Relaxed structures from a DFT study of a Si dangling bond (backed by two Ge and one O) near the interface of HfO2/SiO2 on Si0.75Ge0.25(001) strained to Si

They can include metastable forms and reference structures, such as a clean host or a free molecule. Learned potentials proposed many of the starting structures, and made any amorphous part.

A reaction's end (Ge22H7Hf33NO130Si100), relaxed in r2SCAN:
293
Lattice="10.8885 0 0 0 10.8885 0 1.0626 -0.3853 38.1647" pbc="T T T"
O 2.744 2.857 0.122
O 8.264 8.14 0.132
Si 4.02 3.87 0.248
Si 4.045 9.286 0.237
Si 9.45 9.254 0.218
Si 1.571 1.75 0.33
Si 1.924 6.988 0.321
Si 7.18 6.964 0.414
Si 7.489 1.801 0.482
Si 9.134 3.557 0.496
Ge 2.825 0.015 1.49
Si 0.198 8.105 1.521
Si 8.477 0.035 1.64
Si 5.657 2.766 1.621
Ge 8.283 5.371 1.739
Si 3.037 5.485 1.677
Ge 5.545 8.131 1.658
Ge 10.924 2.715 1.786
Si 4.267 1.341 2.929
Ge 1.526 4.175 3.015
Si 9.773 6.765 2.985
Si 1.507 9.505 2.954
Ge 6.985 9.584 2.972
Si 6.894 4.076 3.146
Si 4.302 6.778 3.147
Si 9.727 1.265 3.19
Si 5.585 0.018 4.376
Ge 2.908 2.699 4.361
Si 8.317 2.694 4.441
Si 0.175 5.481 4.448
Ge 8.369 8.14 4.361
Si 2.881 8.187 4.381
Si 5.623 5.442 4.535
Si 0.237 10.814 4.466
Si 1.561 1.339 5.808
Si 6.947 1.344 5.76
Si 4.232 4.069 5.795
Si 9.708 4.074 5.793
Si 1.54 6.833 5.764
Si 7.012 6.809 5.837
Si 4.259 9.53 5.777
Si 9.72 9.495 5.779
Ge 8.335 -0.018 7.14
Si 2.94 0.021 7.175
Ge 5.586 2.69 7.158
Si 11.074 2.709 7.166
Ge 2.883 5.458 7.165
Si 8.384 5.453 7.182
Ge 11.043 8.125 7.18
Si 5.63 8.175 7.175
Si 9.712 1.349 8.532
Ge 6.973 4.098 8.549
Si 4.266 1.348 8.598
Si 1.519 4.084 8.555
Si 4.291 6.797 8.552
Si 9.698 6.778 8.61
Ge 1.544 9.545 8.55
Si 6.986 9.516 8.568
Si 5.668 0.008 9.941
Si 11.013 -0.018 9.918
Si 2.924 2.775 9.91
Ge 8.336 2.68 9.956
Si 5.608 5.449 9.952
Si 11.073 5.427 9.958
Ge 2.938 8.154 9.962
Si 8.337 8.165 9.952
Si 1.529 1.376 11.141
Si 9.679 4.093 11.293
Si 1.539 6.787 11.335
Si 6.961 6.81 11.297
Si 4.35 9.541 11.295
Si 6.979 1.324 11.404
Si 4.287 4.095 11.366
Si 9.673 9.525 11.361
Ge 2.936 0.087 12.516
Ge 11.035 2.64 12.555
Si 2.955 5.515 12.712
Ge 8.311 5.456 12.702
Si 11.075 8.163 12.69
Si 8.315 -0.042 12.807
Si 5.64 2.713 12.77
Ge 5.659 8.172 12.757
Ge 1.542 4.053 13.894
Si 1.624 9.578 13.887
Si 4.266 1.312 14.084
Si 9.747 1.3 14.077
Si 9.723 6.83 14.085
Si 6.962 4.083 14.172
Si 4.215 6.893 14.195
Ge 7.013 9.505 14.358
Si 2.623 2.486 15.24
Si 10.899 5.195 15.241
Si 0.526 0.161 15.312
Si 8.692 2.952 15.331
Si 3.237 8.751 15.364
Si 5.033 10.399 15.41
Si 5.819 5.742 15.456
Si 8.234 7.816 15.634
O 1.55 1.36 15.756
O 9.797 4.085 15.811
O 7.045 6.731 15.898
H 0.781 5.806 16.344
O 3.057 3.29 16.582
O 8.16 2.178 16.672
O 11.169 10.231 16.721
H 5.27 -0.056 16.818
O 2.456 8.633 16.837
O 5.093 5.399 16.878
O 8.884 8.059 17.129
Si 1.258 9.348 17.692
Si 2.586 3.365 18.127
O 6.469 3.552 18.053
Si 7.849 2.709 18.168
O 1.061 3.959 18.238
O 10.019 5.893 18.166
Si 5.302 4.646 18.283
Si 9.772 7.482 18.367
O 11.203 8.234 18.392
O 2.679 1.885 18.745
O 9.22 3.45 18.663
O 3.818 4.204 18.803
Si 10.496 4.474 18.812
O 1.944 10.25 18.849
O 7.432 1.497 19.129
O 5.935 5.576 19.451
Si 2.057 0.745 19.688
O 8.99 7.725 19.797
O 0.558 1.275 20.052
O 6.659 10.067 20.144
Si 7.523 0.543 20.415
O 10.726 4.725 20.383
O 9.119 0.255 20.596
O 2.919 0.562 21.038
Si 6.383 5.188 20.962
Si 10.38 1.03 21.215
O 7.828 4.531 21.232
Si 9.193 7.987 21.388
Hf 5.995 8.796 21.475
O 5.283 4.154 21.595
O 6.381 6.659 21.669
O 10.365 8.95 21.739
O 7.071 1.209 21.808
O 3.249 5.754 21.821
Hf 9.712 4.46 21.988
O 4.142 8.229 22.037
O 10.022 2.414 22.06
O 9.321 6.578 22.244
O 7.854 8.569 22.219
O 2.851 3.137 22.324
Si 3.887 4.362 22.349
O 1.544 7.692 22.308
O 11.032 0.276 22.496
Si 3.009 7.182 22.526
O 5.386 10.276 22.737
Hf 3.146 1.029 22.946
O 11.288 4.811 23.302
Hf 0.688 9.231 23.28
O 2.579 9.951 23.45
Hf 7.579 6.635 23.492
Hf 6.575 0.846 23.695
O 4.901 1.957 23.741
O 1.586 1.809 23.888
O 3.837 4.598 24.006
O 6.466 5.006 23.976
Hf 10.431 1.537 24.116
O 8.856 4.862 24.11
O 8.405 1.98 24.165
O 3.342 7.205 24.202
O 5.875 7.614 24.195
Hf 1.842 3.825 24.327
Hf 4.434 9.192 24.284
O 11.457 7.827 24.816
Hf 10.426 6.031 24.888
O 8.726 7.452 24.945
O 10.632 10.599 24.892
Hf 5.036 5.922 25.139
O 6.216 10.145 25.052
O 3.714 0.335 25.213
Hf 7.499 3.605 25.169
O 10.997 3.071 25.414
O 1.377 5.479 25.62
O 6.578 1.67 25.705
Hf 4.54 2.198 25.876
O 2.714 3.008 26.053
O 5.584 4.011 26.09
Hf 2.151 7.317 26.162
O 3.713 8.77 26.186
O 6.697 6.272 26.478
O 3.755 6.025 26.66
O 8.599 9.77 26.679
O 9.789 5.997 26.764
Hf 6.815 -0.245 26.917
Hf 8.296 7.587 26.94
Hf 10.519 10.417 26.944
O 1.454 0.774 27.003
O 1.28 9.12 27.023
O 7.994 3.758 27.061
Hf 3.018 10.473 27.058
O 9.923 1.451 27.189
Hf 0.939 2.715 27.31
O 4.69 0.889 27.509
O 6.493 8.816 27.718
Hf 6.509 4.917 28.048
O 1.937 6.902 28.222
O 9.973 7.949 28.172
O 7.266 1.133 28.349
O 10.391 3.915 28.355
Hf 8.877 2.497 28.529
O 2.244 3.796 28.467
O 4.905 3.67 28.617
Hf 3.378 5.477 28.642
O 8.024 6.173 28.702
Hf 9.958 5.859 28.904
O 5.223 6.392 29
O 2.776 9.715 29.02
O 10.624 10.334 29.03
Hf 0.836 8.513 29.132
Hf 5.599 1.881 29.362
O 0.933 1.87 29.495
Hf 5.76 8.329 29.549
O 7.302 3.472 29.558
O 5.407 10.484 29.819
O 3.731 1.508 30.052
Hf 2.363 2.977 30.346
O 11.065 6.946 30.271
O 9.286 1.888 30.425
O 2.9 5.13 30.528
O 7.375 8.197 30.529
Hf 10.909 0.495 30.732
Hf 3.602 10.361 30.677
O 9.539 4.676 30.884
O 0.936 9.366 31.04
O 4.401 8.471 31.055
O 5.859 2.511 31.396
Hf 7.935 3.251 31.545
O 1.954 0.86 31.754
O 1.058 3.699 31.793
Si 10.582 4.516 32.098
Si 7.708 8.409 32.094
O 3.503 3.393 32.205
O 7.081 4.94 32.222
Hf 11.163 7.883 32.299
O 9.888 0.084 32.414
O 2.389 7.229 32.432
O 9.17 7.851 32.359
O 7.461 9.96 32.458
Hf 2.516 5.196 32.602
Si 4.832 2.62 32.663
O 7.825 1.713 32.782
O 11.238 5.825 32.768
O 6.502 7.602 32.924
O 3.221 9.85 32.866
O 4.264 1.139 33.045
Si 8.419 0.247 33.062
Si 2.755 0.49 33.146
O 4.723 5.955 33.074
Hf 4.049 7.962 33.131
O 9.769 3.601 33.203
Si 6.371 5.943 33.236
O 5.42 3.371 33.989
O 11.184 8.73 34.095
O 1.92 0.797 34.456
O 2.442 5.174 34.564
O 8.297 0.062 34.687
O 7.173 5.84 34.657
Si 10.011 3.456 34.862
O 3.435 7.566 34.995
O 11.538 2.919 35.199
O 8.841 2.508 35.404
O 9.643 4.927 35.408
O 9.244 7.472 35.4
O 3.509 2.525 35.485
Si 5.129 2.814 35.513
Si 10.75 8.131 35.523
O 6.248 1.613 35.565
Si 1.967 1.973 35.582
Si 8.481 6.057 35.614
Si 2.432 6.411 35.603
Si 7.844 1.259 35.674
O 11.816 6.964 35.859
H 5.788 8.484 36.25
O 5.446 3.761 36.804
O 10.804 9.186 36.788
N 5.816 9.28 36.876
H 6.733 9.704 36.853
O 1.841 1.279 37.038
O 2.791 5.803 37.074
O 7.858 5.965 37.111
O 8.13 0.774 37.184
H 10.703 3.605 37.344
H 5.548 0.585 37.432
O 3.941 7.838 38.014
H 5.687 0.843 38.113

A reaction's end (Ge22H7Hf33NO130Si100), relaxed in r2SCAN:
293
Lattice="10.8885 0 0 0 10.8885 0 1.0626 -0.3853 38.1647" pbc="T T T"
O 2.841 2.748 0.091
O 8.297 8.128 0.143
Si 4.045 3.847 0.234
Si 9.471 9.255 0.211
Si 1.585 1.74 0.335
Si 1.987 7.044 0.294
Si 4.057 9.364 0.34
Si 7.196 6.968 0.413
Si 7.497 1.794 0.494
Si 9.136 3.563 0.497
Si 0.238 8.125 1.51
Ge 2.806 0.047 1.565
Si 8.507 0.039 1.64
Si 5.671 2.76 1.62
Si 3.061 5.495 1.642
Ge 8.294 5.378 1.744
Ge 5.586 8.156 1.664
Ge 0.059 2.743 1.775
Si 4.286 1.364 2.951
Ge 1.551 4.2 3.005
Si 9.8 6.778 2.972
Si 1.503 9.507 2.989
Ge 7.016 9.606 2.984
Si 6.906 4.079 3.146
Si 4.32 6.785 3.129
Si 9.756 1.281 3.183
Si 5.605 0.03 4.386
Ge 2.923 2.726 4.367
Si 8.337 2.702 4.437
Si 0.194 5.495 4.444
Ge 8.396 8.149 4.36
Si 2.901 8.187 4.383
Si 5.64 5.456 4.529
Si 0.244 10.832 4.483
Si 1.579 1.357 5.812
Si 6.967 1.357 5.765
Si 4.248 4.091 5.799
Si 9.726 4.084 5.789
Si 1.555 6.841 5.768
Si 7.032 6.819 5.833
Si 4.276 9.536 5.779
Si 9.73 9.508 5.789
Ge 8.345 -0.008 7.149
Si 2.956 0.032 7.175
Si 0.2 2.722 7.169
Ge 5.603 2.705 7.158
Ge 2.896 5.47 7.173
Si 8.401 5.462 7.18
Ge 11.06 8.136 7.183
Si 5.648 8.183 7.176
Si 9.727 1.36 8.536
Si 4.283 1.359 8.598
Si 1.533 4.093 8.56
Ge 6.99 4.11 8.551
Si 4.307 6.809 8.556
Si 9.713 6.787 8.61
Si 6.998 9.525 8.573
Ge 1.56 9.557 8.553
Si 5.68 0.017 9.945
Si 11.027 -0.008 9.921
Si 2.938 2.782 9.912
Ge 8.349 2.69 9.959
Si 11.085 5.436 9.961
Si 5.623 5.458 9.955
Ge 2.953 8.165 9.966
Si 8.351 8.173 9.954
Si 1.543 1.385 11.144
Si 9.691 4.102 11.297
Si 1.552 6.795 11.337
Si 6.975 6.818 11.3
Si 4.363 9.551 11.3
Si 6.991 1.332 11.407
Si 4.3 4.102 11.368
Si 9.686 9.533 11.363
Ge 2.948 0.095 12.521
Ge 11.046 2.647 12.558
Si 2.966 5.522 12.714
Ge 8.323 5.463 12.707
Si 11.086 8.169 12.692
Si 8.326 -0.035 12.81
Si 5.651 2.72 12.774
Ge 5.671 8.179 12.761
Ge 1.553 4.06 13.897
Si 1.635 9.584 13.888
Si 4.277 1.319 14.089
Si 9.758 1.307 14.078
Si 9.734 6.837 14.09
Si 6.973 4.09 14.175
Si 4.225 6.899 14.198
Ge 7.024 9.511 14.362
Si 2.63 2.491 15.244
Si 10.909 5.2 15.246
Si 0.535 0.164 15.313
Si 8.701 2.956 15.334
Si 3.246 8.756 15.367
Si 5.043 10.405 15.415
Si 5.827 5.746 15.461
Si 8.243 7.821 15.638
O 1.559 1.363 15.755
O 9.807 4.089 15.811
O 7.053 6.737 15.897
H 0.791 5.81 16.35
O 3.059 3.295 16.587
O 8.166 2.179 16.67
O 11.175 10.231 16.718
H 5.281 -0.051 16.822
O 2.46 8.634 16.836
O 5.101 5.4 16.88
O 8.89 8.061 17.133
Si 1.262 9.349 17.693
Si 2.588 3.366 18.132
O 6.469 3.544 18.05
Si 7.851 2.705 18.169
O 1.062 3.96 18.241
O 10.024 5.893 18.166
Si 5.306 4.643 18.285
Si 9.776 7.482 18.372
O 11.208 8.235 18.392
O 2.68 1.886 18.747
O 9.221 3.451 18.661
O 3.82 4.206 18.804
Si 10.496 4.474 18.817
O 1.95 10.252 18.846
O 7.437 1.49 19.126
O 5.942 5.568 19.454
Si 2.059 0.744 19.691
O 8.992 7.722 19.799
O 0.558 1.27 20.051
O 6.662 10.06 20.142
Si 7.525 0.536 20.414
O 10.723 4.723 20.387
O 9.121 0.249 20.597
O 2.921 0.557 21.039
Si 6.382 5.179 20.968
Si 10.383 1.024 21.217
O 7.827 4.52 21.236
Si 9.19 7.98 21.392
Hf 5.994 8.79 21.474
O 5.279 4.146 21.596
O 6.381 6.651 21.672
O 10.362 8.944 21.741
O 7.069 1.202 21.805
O 3.246 5.743 21.82
Hf 9.71 4.453 21.995
O 4.143 8.217 22.037
O 10.023 2.407 22.062
O 9.317 6.571 22.246
O 7.852 8.563 22.221
O 2.846 3.128 22.324
O 1.544 7.685 22.304
Si 3.882 4.351 22.351
O 11.038 0.27 22.496
Si 3.007 7.172 22.525
O 5.386 10.267 22.733
Hf 3.141 1.022 22.95
O 11.286 4.802 23.307
Hf 0.687 9.221 23.281
O 2.577 9.941 23.448
Hf 7.576 6.628 23.498
Hf 6.572 0.84 23.694
O 4.896 1.948 23.74
O 1.584 1.801 23.895
O 3.833 4.587 24.009
O 6.464 4.997 23.979
Hf 10.427 1.53 24.119
O 8.853 4.852 24.112
O 8.4 1.972 24.165
O 3.34 7.193 24.2
O 5.873 7.604 24.201
Hf 1.838 3.817 24.335
Hf 4.432 9.181 24.282
O 11.453 7.813 24.813
Hf 10.421 6.018 24.898
O 10.623 10.589 24.887
O 8.722 7.438 24.955
O 6.214 10.136 25.047
Hf 5.033 5.911 25.143
O 3.71 0.326 25.209
Hf 7.493 3.595 25.172
O 10.992 3.063 25.418
O 1.374 5.468 25.625
O 6.572 1.661 25.704
Hf 4.534 2.189 25.877
O 2.709 3 26.061
O 5.577 3.999 26.089
Hf 2.15 7.305 26.162
O 3.706 8.761 26.179
O 6.691 6.258 26.488
O 3.756 6.015 26.664
O 8.594 9.749 26.685
O 9.785 5.982 26.773
Hf 6.812 -0.262 26.914
Hf 10.512 10.41 26.94
O 1.447 0.764 27.004
Hf 8.291 7.568 26.952
O 1.269 9.108 27.016
O 7.982 3.747 27.066
Hf 3.013 10.462 27.054
O 9.91 1.442 27.18
Hf 0.934 2.705 27.322
O 4.675 0.882 27.508
O 6.47 8.809 27.716
Hf 6.5 4.908 28.061
O 1.938 6.892 28.215
O 9.964 7.926 28.188
O 7.253 1.118 28.347
O 10.376 3.902 28.362
Hf 8.862 2.485 28.522
O 2.229 3.791 28.48
O 4.895 3.661 28.623
Hf 3.375 5.466 28.65
O 8.021 6.15 28.714
Hf 9.957 5.845 28.922
O 5.219 6.391 29.015
O 2.79 9.675 29.006
O 10.61 10.324 29.018
Hf 0.832 8.5 29.123
Hf 5.581 1.855 29.365
O 0.917 1.865 29.485
O 7.289 3.45 29.566
Hf 5.757 8.337 29.56
O 5.389 10.484 29.818
O 3.709 1.492 30.059
O 11.098 6.927 30.268
O 9.268 1.863 30.421
Hf 2.346 2.971 30.366
O 2.906 5.117 30.535
O 7.422 8.243 30.465
Hf 10.89 0.493 30.719
Hf 3.572 10.343 30.675
O 9.528 4.664 30.902
O 0.946 9.381 31.013
O 4.445 8.497 31.11
O 5.848 2.457 31.405
Hf 7.93 3.214 31.545
O 1.899 0.921 31.747
O 1.053 3.71 31.801
Si 7.775 8.381 32.034
Si 10.576 4.518 32.117
O 3.508 3.394 32.218
O 7.053 4.869 32.24
O 9.237 7.839 32.293
Hf 11.24 7.886 32.3
O 9.916 0.096 32.447
O 2.401 7.241 32.451
O 7.51 9.917 32.469
Hf 2.523 5.232 32.609
Si 4.814 2.587 32.665
O 7.817 1.678 32.791
O 11.234 5.826 32.784
O 6.591 7.534 32.835
O 3.079 9.839 32.8
O 4.22 1.102 33.044
Si 8.44 0.226 33.075
Si 2.682 0.481 33.121
O 4.737 5.984 33.124
O 9.759 3.588 33.215
Si 6.386 5.923 33.227
Hf 4.125 8.016 33.203
O 5.425 3.294 34.005
O 11.179 8.716 34.106
H 5.389 10.453 34.14
O 1.893 0.78 34.464
N 5.331 9.509 34.515
O 2.415 5.135 34.577
O 8.248 0.039 34.704
O 7.167 5.826 34.66
H 6.289 9.237 34.717
Si 9.969 3.431 34.873
O 3.349 7.56 35.003
O 11.49 2.88 35.231
O 8.777 2.492 35.404
O 9.616 4.902 35.429
O 9.218 7.466 35.398
H 4.852 9.57 35.409
O 3.477 2.515 35.495
Si 5.1 2.779 35.53
Si 10.733 8.108 35.521
O 6.178 1.533 35.649
Si 1.936 1.954 35.59
Si 8.466 6.046 35.618
Si 2.385 6.388 35.596
Si 7.801 1.229 35.706
O 11.759 6.91 35.874
O 5.445 3.758 36.79
O 10.808 9.175 36.78
O 1.846 1.253 37.05
O 2.798 5.833 37.078
O 7.849 5.971 37.121
O 8.11 0.764 37.212
H 10.696 3.618 37.345
H 5.798 9.574 37.32
O 4.021 7.888 37.971

A reaction's end (Ge22H7Hf33NO130Si100), relaxed in r2SCAN:
293
Lattice="10.8885 0 0 0 10.8885 0 1.0626 -0.3853 38.1647" pbc="T T T"
O 2.844 2.724 0.077
Si 4.032 3.841 0.238
O 8.376 8.055 0.153
Si 9.486 9.244 0.213
Si 3.897 9.45 0.248
Si 1.562 1.749 0.34
Si 1.946 6.99 0.324
Si 7.186 6.98 0.393
Si 7.495 1.81 0.504
Si 9.11 3.591 0.503
Si 0.22 8.107 1.534
Ge 5.529 8.23 1.531
Si 8.495 0.033 1.627
Ge 2.74 0.065 1.611
Si 5.653 2.752 1.626
Si 3.047 5.47 1.662
Ge 10.926 2.768 1.766
Ge 8.243 5.388 1.758
Ge 6.973 9.6 2.94
Si 4.257 1.366 2.961
Ge 1.53 4.195 3.023
Si 9.762 6.777 2.981
Si 1.473 9.497 3.013
Si 4.329 6.827 3.069
Si 9.743 1.284 3.167
Si 6.879 4.074 3.156
Ge 8.354 8.158 4.346
Si 5.588 0.026 4.374
Ge 2.903 2.727 4.383
Si 8.321 2.698 4.433
Si 0.169 5.499 4.447
Si 2.898 8.183 4.373
Si 5.613 5.482 4.505
Si 0.213 10.835 4.488
Si 1.556 1.354 5.817
Si 6.947 1.356 5.757
Si 4.227 4.114 5.789
Si 9.706 4.083 5.788
Si 1.542 6.845 5.759
Si 7.008 6.824 5.827
Si 4.261 9.538 5.774
Si 9.692 9.514 5.783
Ge 5.584 2.717 7.141
Si 2.939 0.031 7.172
Ge 8.319 -0.003 7.151
Si 11.068 2.723 7.17
Ge 2.873 5.477 7.174
Si 8.38 5.466 7.173
Ge 11.038 8.144 7.167
Si 5.628 8.186 7.174
Si 9.706 1.362 8.535
Ge 6.971 4.113 8.544
Ge 1.539 9.558 8.546
Si 4.267 1.367 8.587
Si 1.514 4.096 8.558
Si 4.287 6.813 8.554
Si 9.697 6.792 8.6
Si 6.977 9.527 8.573
Si 5.661 0.024 9.94
Si 11.009 -0.006 9.917
Si 2.922 2.785 9.907
Si 8.335 8.175 9.949
Ge 8.33 2.694 9.956
Si 11.067 5.441 9.956
Si 5.605 5.461 9.95
Ge 2.932 8.169 9.963
Si 1.526 1.388 11.139
Si 9.674 4.106 11.293
Si 1.534 6.798 11.335
Si 6.959 6.821 11.295
Si 4.343 9.556 11.294
Si 6.974 1.336 11.403
Si 4.283 4.105 11.364
Si 9.669 9.535 11.359
Ge 2.93 0.099 12.517
Ge 11.031 2.652 12.553
Si 2.951 5.525 12.71
Ge 8.306 5.467 12.703
Si 11.07 8.173 12.69
Si 8.311 -0.031 12.806
Si 5.635 2.723 12.77
Ge 5.656 8.184 12.754
Ge 1.539 4.063 13.894
Si 1.619 9.587 13.886
Si 4.262 1.321 14.084
Si 9.745 1.31 14.074
Si 9.719 6.84 14.086
Si 6.959 4.092 14.171
Si 4.212 6.901 14.193
Ge 7.01 9.514 14.358
Si 2.618 2.493 15.24
Si 10.895 5.203 15.241
Si 0.522 0.168 15.312
Si 8.689 2.959 15.33
Si 3.234 8.758 15.361
Si 5.029 10.408 15.409
Si 5.816 5.749 15.457
Si 8.23 7.823 15.635
O 1.545 1.369 15.755
O 9.793 4.093 15.81
O 7.04 6.741 15.898
H 0.776 5.814 16.345
O 3.055 3.294 16.583
O 8.157 2.182 16.669
O 11.166 10.237 16.72
H 5.265 -0.048 16.817
O 2.45 8.636 16.833
O 5.094 5.4 16.879
O 8.879 8.062 17.131
Si 1.254 9.352 17.689
Si 2.584 3.367 18.128
O 6.464 3.545 18.056
Si 7.846 2.707 18.167
O 1.058 3.96 18.237
O 10.018 5.894 18.168
Si 5.301 4.645 18.283
Si 9.769 7.484 18.368
O 11.2 8.238 18.39
O 2.677 1.887 18.747
O 9.217 3.451 18.661
O 3.815 4.207 18.803
Si 10.493 4.474 18.812
O 1.944 10.251 18.845
O 7.436 1.492 19.127
O 5.937 5.572 19.452
Si 2.057 0.744 19.687
O 8.988 7.724 19.799
O 0.558 1.27 20.054
O 6.661 10.061 20.144
Si 7.524 0.537 20.414
O 10.724 4.721 20.383
O 9.12 0.247 20.599
O 2.92 0.557 21.036
Si 6.385 5.18 20.962
Si 10.382 1.022 21.217
O 7.829 4.522 21.232
Si 9.192 7.98 21.391
Hf 5.997 8.788 21.474
O 5.284 4.145 21.593
O 6.383 6.65 21.671
O 10.366 8.941 21.744
O 7.07 1.202 21.807
O 3.25 5.744 21.821
Hf 9.713 4.451 21.989
O 4.146 8.218 22.042
O 10.024 2.405 22.063
O 9.321 6.569 22.244
O 7.854 8.562 22.221
O 2.852 3.127 22.324
Si 3.889 4.352 22.348
O 1.547 7.683 22.31
O 11.034 0.267 22.497
Si 3.011 7.171 22.528
O 5.387 10.266 22.736
Hf 3.148 1.019 22.945
O 11.291 4.8 23.303
Hf 0.691 9.221 23.283
O 2.582 9.942 23.449
Hf 7.58 6.624 23.495
Hf 6.577 0.836 23.695
O 4.902 1.945 23.743
O 1.589 1.798 23.889
O 3.839 4.587 24.006
O 6.469 4.994 23.976
Hf 10.433 1.525 24.119
O 8.858 4.851 24.111
O 8.407 1.967 24.166
O 3.344 7.193 24.204
O 5.877 7.602 24.2
Hf 1.845 3.813 24.328
Hf 4.436 9.18 24.285
O 11.461 7.815 24.818
Hf 10.43 6.019 24.889
O 8.73 7.44 24.946
O 10.637 10.586 24.894
Hf 5.038 5.908 25.14
O 6.221 10.132 25.05
O 3.718 0.32 25.216
Hf 7.502 3.592 25.169
O 11.001 3.059 25.415
O 1.38 5.466 25.622
O 6.58 1.656 25.705
Hf 4.542 2.183 25.878
O 2.717 2.996 26.053
O 5.587 3.997 26.088
Hf 2.155 7.302 26.165
O 3.716 8.756 26.188
O 6.702 6.256 26.478
O 3.759 6.009 26.663
O 8.603 9.756 26.68
O 9.792 5.981 26.765
Hf 6.818 -0.261 26.915
Hf 8.3 7.572 26.94
Hf 10.523 10.403 26.947
O 1.458 0.759 27.006
O 1.283 9.104 27.026
O 7.999 3.742 27.06
Hf 3.022 10.457 27.062
O 9.928 1.436 27.188
Hf 0.943 2.7 27.311
O 4.694 0.873 27.51
O 6.497 8.799 27.715
Hf 6.512 4.9 28.047
O 1.943 6.886 28.226
O 9.976 7.933 28.175
O 7.27 1.116 28.348
O 10.394 3.898 28.354
Hf 8.881 2.48 28.529
O 2.246 3.777 28.472
O 4.908 3.651 28.612
Hf 3.382 5.459 28.646
O 8.027 6.158 28.703
Hf 9.96 5.841 28.904
O 5.228 6.372 29.002
O 2.775 9.701 29.023
O 10.625 10.32 29.033
Hf 0.838 8.497 29.134
Hf 5.603 1.864 29.361
O 0.934 1.851 29.503
Hf 5.772 8.311 29.548
O 7.304 3.454 29.556
O 5.415 10.464 29.817
O 3.736 1.487 30.052
Hf 2.368 2.954 30.349
O 11.072 6.925 30.27
O 9.286 1.869 30.426
O 2.912 5.101 30.533
O 7.389 8.192 30.528
Hf 10.91 0.477 30.74
Hf 3.61 10.341 30.677
O 9.545 4.657 30.879
O 4.407 8.448 31.045
O 0.93 9.347 31.043
O 5.857 2.493 31.394
Hf 7.937 3.232 31.542
O 1.959 0.835 31.76
O 1.062 3.675 31.795
Si 10.585 4.492 32.095
Si 7.719 8.395 32.096
O 3.505 3.364 32.219
O 7.086 4.921 32.212
Hf 11.173 7.857 32.298
O 9.888 0.084 32.431
O 2.397 7.198 32.424
O 9.181 7.838 32.362
O 7.468 9.942 32.474
Hf 2.518 5.167 32.608
Si 4.836 2.59 32.669
O 7.809 1.697 32.78
O 11.241 5.798 32.771
O 6.509 7.582 32.916
O 3.229 9.821 32.86
O 4.271 1.107 33.048
Si 8.415 0.24 33.073
O 4.736 5.927 33.076
Hf 4.059 7.931 33.12
Si 2.76 0.458 33.15
O 9.765 3.572 33.191
Si 6.384 5.924 33.231
O 5.434 3.324 34.001
O 11.221 8.714 34.088
O 1.927 0.759 34.463
O 2.457 5.155 34.57
O 7.204 5.819 34.641
O 8.271 0.069 34.7
Si 9.999 3.427 34.852
O 3.455 7.551 34.983
O 11.516 2.87 35.196
O 8.795 2.517 35.389
O 9.669 4.905 35.394
O 9.292 7.439 35.364
O 3.485 2.524 35.481
Si 5.105 2.8 35.528
Si 10.788 8.114 35.515
O 6.202 1.576 35.647
Si 1.955 1.94 35.584
Si 8.511 6.037 35.595
Si 2.462 6.398 35.603
Si 7.819 1.259 35.695
O 11.848 6.95 35.865
H 5.718 9.366 36.193
H 8.03 8.927 36.445
O 5.43 3.776 36.795
O 10.82 9.171 36.777
N 5.275 9.873 36.946
H 5.628 -0.071 36.966
O 1.836 1.262 37.048
H 7.648 9.211 37.011
O 2.828 5.802 37.076
O 7.893 5.962 37.092
O 8.112 0.815 37.207
H 10.663 3.632 37.342
O 3.944 7.856 38.028
